Relaxed surfaces of Se2ZnMg (P-4m2)

Miller indices refer to the conventional cell with roughly a = 4.1 Å, c = 23.3 Å. A slab's termination, or an adsorbate's site, needn't be the most stable one. Unless it was free, the lattice is the bulk crystal's, which may come from another functional.

A (100) slab (12 Mg, 24 Se and 12 Zn atoms), relaxed in r2SCAN with the first 16 atoms held:
48
Lattice="4.0927 0 0 0 23.3498 0 0 0 24.5517" pbc="T T F"
Se 0 0 11.253
Zn 2.046 1.38 11.253
Se 0 5.525 11.253
Mg 2.046 7.061 11.253
Se 0 11.675 11.253
Mg 2.046 13.213 11.253
Se 0 17.825 11.253
Zn 2.046 19.21 11.253
Se 2.046 2.759 13.299
Zn 0 4.14 13.299
Se 2.046 8.598 13.299
Mg 0 10.137 13.299
Se 2.046 14.752 13.299
Mg 0 16.289 13.299
Se 2.046 20.591 13.299
Zn 0 21.97 13.299
Se 0 5.388 7.026
Se 0 11.57 6.974
Se 0 17.764 7.001
Se 0 23.263 7.074
Mg 2.046 12.853 7.513
Mg 2.046 6.671 7.572
Zn 2.046 0.997 7.695
Zn 2.046 18.827 7.654
Zn 0 4.197 9.139
Mg 0 10.173 9.103
Mg 0 16.32 9.118
Se 2.046 8.61 9.187
Se 2.046 14.761 9.175
Zn 0 22.011 9.16
Se 2.046 2.805 9.265
Se 2.046 20.621 9.252
Se 0 0.04 15.294
Se 0 5.592 15.287
Zn 2.046 1.428 15.39
Se 0 11.693 15.365
Se 0 17.816 15.367
Zn 2.046 19.225 15.382
Mg 2.046 7.135 15.459
Mg 2.046 13.255 15.453
Zn 0 3.77 16.844
Zn 0 21.573 16.854
Mg 0 9.805 17.049
Mg 0 15.934 17.062
Se 2.046 2.688 17.472
Se 2.046 20.492 17.471
Se 2.046 8.519 17.588
Se 2.046 14.645 17.587

A (118) slab (20 Mg, 40 Se and 20 Zn atoms), relaxed in r2SCAN:
80
Lattice="5.7879 0 0 0 32.8819 0 0 0 22.9807" pbc="T T F"
Se 5.774 12.416 6.985
Se 0.025 16.719 6.991
Se 5.746 8.13 7.115
Se 0.135 20.955 7.209
Se 5.683 3.847 7.288
Se 0.053 24.881 7.38
Mg 4.581 10.296 7.547
Mg 4.625 14.577 7.472
Se 0.037 28.824 7.5
Se 0.008 32.753 7.501
Mg 4.663 18.837 7.621
Mg 4.535 6.03 7.711
Zn 4.715 22.866 7.936
Zn 4.613 1.864 8.038
Zn 4.682 26.828 8.085
Zn 4.648 30.78 8.156
Mg 1.312 12.46 9.163
Se 2.782 14.574 9.2
Mg 1.356 16.705 9.163
Mg 1.278 8.222 9.296
Se 2.752 10.335 9.292
Se 2.82 18.81 9.336
Zn 1.368 20.812 9.305
Mg 1.281 3.979 9.426
Se 2.842 22.8 9.439
Zn 1.377 24.791 9.424
Se 2.724 6.104 9.459
Se 2.758 1.881 9.568
Se 2.819 26.787 9.586
Zn 1.352 28.775 9.551
Zn 1.318 32.752 9.558
Se 2.798 30.769 9.674
Mg 4.227 14.633 11.316
Se 5.723 16.734 11.338
Zn 4.273 18.743 11.328
Mg 4.198 10.41 11.415
Se 5.69 12.515 11.351
Se 5.743 20.741 11.363
Zn 4.291 22.743 11.423
Se 5.666 8.29 11.49
Se 5.764 24.731 11.49
Se 5.69 4.066 11.629
Mg 4.198 6.171 11.565
Zn 4.291 26.719 11.558
Se 5.743 28.722 11.618
Se 5.723 32.728 11.643
Mg 4.227 1.948 11.665
Zn 4.273 30.72 11.653
Se 2.798 18.693 13.306
Se 2.758 14.7 13.413
Zn 1.318 16.711 13.423
Zn 1.352 20.687 13.43
Se 2.819 22.676 13.395
Se 2.724 10.477 13.522
Se 2.842 26.663 13.542
Mg 1.281 12.602 13.555
Zn 1.377 24.671 13.557
Se 2.82 30.652 13.645
Se 2.752 6.246 13.688
Mg 1.278 8.359 13.685
Zn 1.368 28.65 13.676
Se 2.782 2.007 13.78
Mg 1.312 4.121 13.817
Mg 1.356 32.758 13.818
Zn 4.648 18.682 14.825
Zn 4.613 14.717 14.943
Zn 4.682 22.635 14.896
Zn 4.715 26.597 15.045
Mg 4.535 10.551 15.27
Mg 4.581 6.285 15.434
Mg 4.663 30.626 15.36
Mg 4.625 2.004 15.509
Se 0.008 16.71 15.48
Se 0.037 20.638 15.48
Se 0.053 24.582 15.6
Se 5.683 12.734 15.692
Se 0.135 28.508 15.771
Se 5.746 8.451 15.866
Se 5.774 4.165 15.996
Se 0.025 32.744 15.99

A (001) slab (8 Mg, 16 Se and 8 Zn atoms), relaxed in r2SCAN with the first 20 atoms held:
32
Lattice="5.7879 0 0 0 5.7879 0 0 0 37.6698" pbc="T T F"
Zn 1.447 1.447 12.68
Zn 4.341 4.341 12.68
Se 2.894 0 14.059
Se 0 2.894 14.059
Zn 4.341 1.447 15.44
Zn 1.447 4.341 15.44
Se 0 0 16.824
Se 2.894 2.894 16.824
Mg 1.447 1.447 18.36
Mg 4.341 4.341 18.36
Se 2.894 0 19.898
Se 0 2.894 19.898
Mg 4.341 1.447 21.436
Mg 1.447 4.341 21.436
Se 0 0 22.975
Se 2.894 2.894 22.975
Mg 1.447 1.447 24.513
Mg 4.341 4.341 24.513
Se 2.894 0 26.052
Se 0 2.894 26.052
Zn 4.341 4.341 8.348
Se 2.753 0.141 8.467
Se 0.141 2.753 8.467
Zn 4.341 1.447 9.897
Zn 1.447 4.341 9.897
Se 2.9 2.9 11.3
Se 5.782 5.782 11.3
Mg 4.341 1.447 27.596
Mg 1.447 4.341 27.596
Se 3.03 3.03 29.173
Se 5.652 5.652 29.173
Zn 1.447 1.447 29.311

A (201) slab (20 Mg, 40 Se and 20 Zn atoms), relaxed in r2SCAN with the first 30 atoms held:
80
Lattice="4.0927 0 0 0 46.8785 0 0 0 24.3922" pbc="T T F"
Mg 2.046 36.423 10.352
Se 2.046 14.517 10.486
Mg 0 16.048 10.621
Se 0 41.018 10.755
Zn 2.046 42.397 10.876
Se 2.046 20.334 10.996
Zn 0 21.707 11.117
Se 0 46.521 11.237
Zn 2.046 1.017 11.358
Se 2.046 25.83 11.478
Zn 0 27.206 11.598
Se 0 5.146 11.719
Mg 2.046 6.676 11.853
Se 2.046 31.647 11.988
Mg 0 33.18 12.122
Se 0 11.273 12.256
Mg 2.046 12.805 12.391
Se 2.046 37.777 12.525
Mg 0 39.309 12.659
Se 0 17.4 12.793
Zn 2.046 18.779 12.914
Se 2.046 43.594 13.035
Zn 0 44.968 13.155
Se 0 22.903 13.276
Zn 2.046 24.278 13.396
Se 2.046 2.212 13.516
Zn 0 3.588 13.637
Se 0 28.407 13.758
Mg 2.046 29.937 13.892
Se 2.046 8.029 14.026
Se 0 46.722 7.149
Se 2.046 25.999 7.405
Se 0 5.386 7.499
Se 2.046 31.929 7.721
Zn 2.046 0.814 7.839
Se 0 11.555 7.995
Mg 2.046 6.6 8.149
Zn 0 26.999 8.095
Se 2.046 38.002 8.337
Mg 0 33.154 8.367
Mg 2.046 12.786 8.629
Se 0 17.61 8.595
Mg 0 39.263 8.914
Se 2.046 43.796 8.943
Zn 0 45.085 9.007
Se 0 23.091 9.203
Zn 2.046 18.645 9.286
Zn 2.046 24.428 9.306
Se 2.046 2.599 9.504
Zn 0 3.958 9.461
Se 0 28.791 9.734
Mg 2.046 30.332 9.7
Se 2.046 8.4 9.935
Mg 0 9.955 9.974
Se 0 34.885 10.22
Mg 0 9.565 14.245
Se 0 34.535 14.329
Mg 2.046 36.071 14.527
Se 2.046 14.143 14.607
Mg 0 15.668 14.742
Zn 0 21.11 14.724
Zn 2.046 0.373 14.937
Se 0 40.638 14.872
Zn 2.046 42.014 14.937
Zn 0 26.446 15.109
Se 2.046 19.928 15.189
Mg 2.046 5.933 15.443
Se 0 46.14 15.459
Se 2.046 25.284 15.63
Mg 0 32.443 15.767
Se 0 4.609 15.87
Mg 2.046 12.072 16.074
Se 2.046 31.121 16.17
Mg 0 38.578 16.364
Se 0 10.761 16.504
Zn 2.046 17.921 16.538
Zn 0 44.086 16.748
Se 2.046 37.275 16.791
Se 0 16.834 17.056
Se 2.046 43.011 17.229
